Relaxed structures: Pm-3m VIr3(110) on I4/mmm TaNi2(001)

3 cells of VIr3(110) on 6 of TaNi2(001), with [1-11] along [010]; the film is strained by +1.0% and −4.7% in the plane and +1.0% along its normal. The learned potential PET-MAD placed the film on the substrate, for up to three pairs of terminations. DFT then relaxed up to 6 Å on each side of the interface, with the rest of the substrate held and the rest of the film rigid, and the same atoms of each slab alone.

The interface (45 Ir, 36 Ni, 18 Ta and 15 V atoms), relaxed in r2SCAN+rVV10:
114
Lattice="6.2696 0 0 0 9.4045 0 0 0 38.4" pbc="T T F"
Ni 1.562 1.565 7.195
Ni 4.697 1.565 7.195
Ni 1.562 4.7 7.195
Ni 4.697 4.7 7.195
Ni 1.562 7.835 7.195
Ni 4.697 7.835 7.195
Ta 3.13 3.131 8.421
Ta 6.265 3.131 8.421
Ta 3.13 6.266 8.421
Ta 6.265 6.266 8.421
Ta 3.13 9.401 8.421
Ta 6.265 9.401 8.421
Ni 1.565 1.569 9.773
Ni 4.7 1.569 9.773
Ni 1.565 4.704 9.773
Ni 4.7 4.704 9.773
Ni 1.565 7.838 9.773
Ni 4.7 7.838 9.773
Ni 3.133 0.001 11.039
Ni 6.267 0.001 11.039
Ni 3.133 3.136 11.039
Ni 6.267 3.136 11.039
Ni 3.133 6.27 11.039
Ni 6.267 6.27 11.039
Ta 1.567 1.567 12.345
Ta 4.702 1.567 12.345
Ta 1.567 4.702 12.345
Ta 4.702 4.702 12.345
Ta 1.567 7.837 12.345
Ta 4.702 7.837 12.345
Ni 6.257 0.034 13.627
Ni 3.103 3.108 13.632
Ni 3.15 9.377 13.646
Ni 0.025 3.183 13.658
Ni 6.259 6.175 13.684
Ni 3.158 6.36 13.671
Ni 1.548 1.552 14.927
Ni 4.717 1.626 14.881
Ni 4.622 4.679 14.95
Ni 1.413 7.842 14.904
Ni 1.74 4.738 14.953
Ni 4.813 7.839 14.954
Ta 3.035 9.332 16.154
Ta 6.089 0.196 16.293
Ta 3.248 2.958 16.294
Ta 0.151 3.224 16.263
Ta 6.266 6.193 16.314
Ta 3.201 6.382 16.287
Ni 1.251 7.934 17.322
Ni 2.003 4.771 17.423
Ni 1.581 1.466 17.52
Ni 4.641 4.553 17.468
Ni 4.783 7.974 17.554
Ni 3.795 0.605 18.359
Ir 5.428 2.26 18.361
Ir 2.773 3.046 19.073
Ir 0.456 4.56 19.162
Ir 4.634 6.172 19.22
Ir 2.646 7.777 19.171
Ir 0.265 9.345 19.159
V 2.575 5.342 20.31
V 0.58 2.265 20.378
V 4.684 8.462 20.419
Ir 2.555 0.691 20.483
Ir 0.522 6.933 20.471
Ir 4.69 3.824 20.553
Ir 2.603 3.001 21.846
Ir 4.683 1.462 21.864
Ir 0.534 4.611 21.86
Ir 4.696 6.169 21.861
Ir 2.587 7.734 21.869
Ir 0.5 9.291 21.855
V 2.603 0.659 23.093
V 4.71 3.789 23.12
V 0.512 6.946 23.107
Ir 0.513 2.249 23.215
Ir 2.614 5.376 23.228
Ir 4.69 8.514 23.219
Ir 4.699 1.455 24.544
Ir 2.609 3.023 24.543
Ir 0.519 4.59 24.544
Ir 4.699 6.158 24.543
Ir 2.609 7.725 24.544
Ir 0.519 9.293 24.543
Ir 2.609 0.672 25.901
V 0.519 2.239 25.9
Ir 4.699 3.807 25.901
V 2.609 5.373 25.9
Ir 0.519 6.942 25.901
V 4.699 8.508 25.9
Ir 4.7 1.459 27.256
Ir 2.605 3.022 27.254
Ir 0.52 4.593 27.256
Ir 4.695 6.157 27.254
Ir 2.61 7.728 27.256
Ir 0.515 9.292 27.254
V 2.609 0.67 28.599
Ir 0.519 2.239 28.627
V 4.699 3.805 28.599
Ir 2.609 5.374 28.627
V 0.519 6.94 28.599
Ir 4.698 8.509 28.627
Ir 4.694 1.454 30.026
Ir 2.607 3.026 30.036
Ir 0.514 4.589 30.026
Ir 4.696 6.161 30.036
Ir 2.604 7.724 30.026
Ir 0.517 9.296 30.036
V 0.517 2.237 31.119
V 2.607 5.372 31.119
V 4.697 8.507 31.119
Ir 2.609 0.67 31.227
Ir 4.699 3.805 31.227
Ir 0.519 6.94 31.227

The strained slab of Pm-3m VIr3(110) alone (45 Ir and 15 V atoms), relaxed in r2SCAN+rVV10:
60
Lattice="6.2696 0 0 0 9.4045 0 0 0 25.6" pbc="T T F"
Ir 4.77 1.495 6.798
Ir 2.566 3.047 6.798
Ir 0.59 4.63 6.798
Ir 4.656 6.182 6.799
Ir 2.68 7.765 6.798
Ir 0.476 9.316 6.798
V 0.533 2.271 7.987
V 2.623 5.406 7.987
V 4.713 8.541 7.986
Ir 2.623 0.704 8.058
Ir 4.713 3.838 8.058
Ir 0.534 6.973 8.058
Ir 4.707 1.485 9.436
Ir 2.63 3.058 9.436
Ir 0.527 4.619 9.436
Ir 4.72 6.193 9.436
Ir 2.617 7.754 9.436
Ir 0.54 9.328 9.436
V 2.623 0.704 10.731
V 4.713 3.839 10.731
V 0.534 6.974 10.731
Ir 0.533 2.272 10.799
Ir 2.623 5.406 10.799
Ir 4.713 8.541 10.799
Ir 4.713 1.488 12.119
Ir 2.623 3.055 12.117
Ir 0.533 4.623 12.119
Ir 4.713 6.19 12.117
Ir 2.623 7.758 12.119
Ir 0.534 9.325 12.117
Ir 2.624 0.705 13.475
V 0.534 2.271 13.475
Ir 4.714 3.839 13.475
V 2.624 5.406 13.475
Ir 0.534 6.974 13.475
V 4.713 8.541 13.475
Ir 4.715 1.491 14.831
Ir 2.619 3.055 14.829
Ir 0.535 4.626 14.831
Ir 4.709 6.19 14.829
Ir 2.625 7.761 14.831
Ir 0.529 9.325 14.829
V 2.623 0.702 16.174
Ir 0.533 2.272 16.202
V 4.713 3.837 16.174
Ir 2.623 5.406 16.202
V 0.533 6.972 16.174
Ir 4.713 8.541 16.202
Ir 4.708 1.487 17.601
Ir 2.621 3.058 17.61
Ir 0.529 4.622 17.601
Ir 4.711 6.193 17.61
Ir 2.619 7.756 17.601
Ir 0.531 9.328 17.61
V 0.532 2.269 18.694
V 2.622 5.404 18.694
V 4.712 8.539 18.694
Ir 2.624 0.702 18.802
Ir 4.714 3.837 18.802
Ir 0.534 6.972 18.802

The interface (45 Ir, 36 Ni, 18 Ta and 15 V atoms), relaxed in r2SCAN+rVV10:
114
Lattice="6.2696 0 0 0 9.4045 0 0 0 38.4" pbc="T T F"
Ni 1.562 1.565 7.194
Ni 4.697 1.565 7.194
Ni 1.562 4.7 7.194
Ni 4.697 4.7 7.194
Ni 1.562 7.835 7.194
Ni 4.697 7.835 7.194
Ta 3.13 3.131 8.42
Ta 6.265 3.131 8.42
Ta 3.13 6.266 8.42
Ta 6.265 6.266 8.42
Ta 3.13 9.401 8.42
Ta 6.265 9.401 8.42
Ni 1.565 1.569 9.772
Ni 4.7 1.569 9.772
Ni 1.565 4.704 9.772
Ni 4.7 4.704 9.772
Ni 1.565 7.838 9.772
Ni 4.7 7.838 9.772
Ni 3.133 0.001 11.038
Ni 6.267 0.001 11.038
Ni 3.133 3.136 11.038
Ni 6.267 3.136 11.038
Ni 3.133 6.27 11.038
Ni 6.267 6.27 11.038
Ta 1.567 1.567 12.344
Ta 4.702 1.567 12.344
Ta 1.567 4.702 12.344
Ta 4.702 4.702 12.344
Ta 1.567 7.837 12.344
Ta 4.702 7.837 12.344
Ni 0 0 13.63
Ni 3.135 0 13.557
Ni 0.087 3.221 13.66
Ni 3.084 3.192 13.664
Ni 3.185 6.212 13.664
Ni 6.182 6.184 13.66
Ni 4.814 1.767 14.87
Ni 1.456 7.637 14.87
Ni 1.453 1.608 14.95
Ni 4.816 7.797 14.95
Ni 4.836 4.588 15.152
Ni 1.434 4.816 15.152
Ta 3.135 0 15.91
Ta 0 0 16.213
Ta 3.007 3.081 16.191
Ta 3.263 6.324 16.191
Ta 0.128 3.142 16.699
Ta 6.142 6.263 16.698
Ni 4.601 1.477 17.253
Ni 1.669 7.928 17.253
Ni 1.943 1.036 17.719
Ni 4.327 8.369 17.72
Ni 4.367 4.099 17.813
Ni 1.903 5.307 17.813
Ir 0 0.001 18.913
Ir 2.075 3.167 18.936
Ir 4.195 6.239 18.936
V 4.14 1.59 19.341
V 0 4.703 19.267
V 2.13 7.816 19.341
Ir 2.064 0.78 20.364
Ir 0.023 2.344 20.387
Ir 4.171 3.92 20.387
Ir 2.099 5.487 20.386
Ir 6.246 7.063 20.388
Ir 4.206 8.627 20.364
V 0 0.001 21.843
Ir 4.176 1.565 21.825
V 2.091 3.139 21.845
Ir 0 4.703 21.779
V 4.179 6.267 21.845
Ir 2.094 7.842 21.825
Ir 2.084 0.788 23.144
Ir 0.003 2.346 23.138
Ir 4.178 3.929 23.145
Ir 2.091 5.478 23.145
Ir 6.267 7.061 23.137
Ir 4.186 8.619 23.144
Ir 0 0.001 24.514
V 4.18 1.568 24.513
Ir 2.09 3.136 24.514
V 0 4.703 24.513
Ir 4.18 6.271 24.514
V 2.09 7.838 24.513
Ir 2.09 0.785 25.871
Ir 0 2.352 25.872
Ir 4.18 3.92 25.871
Ir 2.09 5.487 25.872
Ir 0 7.054 25.871
Ir 4.179 8.622 25.872
Ir 4.18 1.568 27.2
Ir 0 4.703 27.2
Ir 2.09 7.838 27.2
V 2.09 3.132 27.256
V 4.18 6.267 27.256
V 0.001 9.402 27.256
Ir 2.087 0.78 28.554
Ir 0.003 2.354 28.555
Ir 4.177 3.915 28.554
Ir 2.092 5.489 28.555
Ir 6.267 7.05 28.554
Ir 4.182 8.623 28.555
Ir 0.001 0 29.9
Ir 2.091 3.135 29.9
Ir 4.181 6.27 29.9
V 4.179 1.569 30.037
V -0.001 4.704 30.037
V 2.089 7.839 30.037
Ir 2.141 0.791 31.188
Ir 6.223 2.338 31.19
Ir 4.231 3.926 31.188
Ir 2.043 5.473 31.19
Ir 0.051 7.061 31.188
Ir 4.133 8.608 31.19

The strained slab of Pm-3m VIr3(110) alone (45 Ir and 15 V atoms), relaxed in r2SCAN+rVV10:
60
Lattice="6.2696 0 0 0 9.4045 0 0 0 25.6" pbc="T T F"
Ir 0.001 0.003 6.772
Ir 2.091 3.138 6.772
Ir 4.181 6.273 6.772
V 4.18 1.57 6.905
V 0 4.705 6.905
V 2.09 7.84 6.905
Ir 0.005 2.368 7.947
Ir 2.095 5.503 7.948
Ir 4.185 8.638 7.947
Ir 2.083 0.775 7.953
Ir 4.173 3.91 7.953
Ir 6.263 7.045 7.953
V 0 0.001 9.44
Ir 4.181 1.57 9.377
V 2.09 3.136 9.44
Ir 0.001 4.705 9.377
V 4.18 6.271 9.44
Ir 2.091 7.84 9.377
Ir 2.095 0.796 10.765
Ir 6.264 2.346 10.767
Ir 4.185 3.931 10.765
Ir 2.085 5.481 10.767
Ir 0.006 7.066 10.765
Ir 4.175 8.615 10.767
Ir 0.001 0.003 12.127
V 4.181 1.569 12.126
Ir 2.091 3.138 12.127
V 0.001 4.704 12.126
Ir 4.181 6.272 12.127
V 2.091 7.839 12.126
Ir 2.091 0.786 13.483
Ir 0.001 2.353 13.485
Ir 4.181 3.921 13.483
Ir 2.091 5.488 13.485
Ir 0.001 7.056 13.483
Ir 4.18 8.623 13.485
Ir 4.181 1.57 14.813
Ir 0.001 4.705 14.813
Ir 2.091 7.839 14.813
V 2.091 3.133 14.869
V 4.181 6.268 14.869
V 0.002 9.403 14.869
Ir 2.088 0.781 16.167
Ir 0.003 2.355 16.168
Ir 4.178 3.916 16.167
Ir 2.093 5.49 16.168
Ir 6.268 7.051 16.167
Ir 4.183 8.625 16.168
Ir 0.002 0.002 17.513
Ir 2.092 3.136 17.513
Ir 4.182 6.271 17.513
V 4.18 1.57 17.65
V 0 4.705 17.65
V 2.09 7.84 17.65
Ir 2.142 0.793 18.801
Ir 6.224 2.34 18.803
Ir 4.232 3.928 18.801
Ir 2.044 5.475 18.803
Ir 0.052 7.062 18.801
Ir 4.134 8.609 18.803
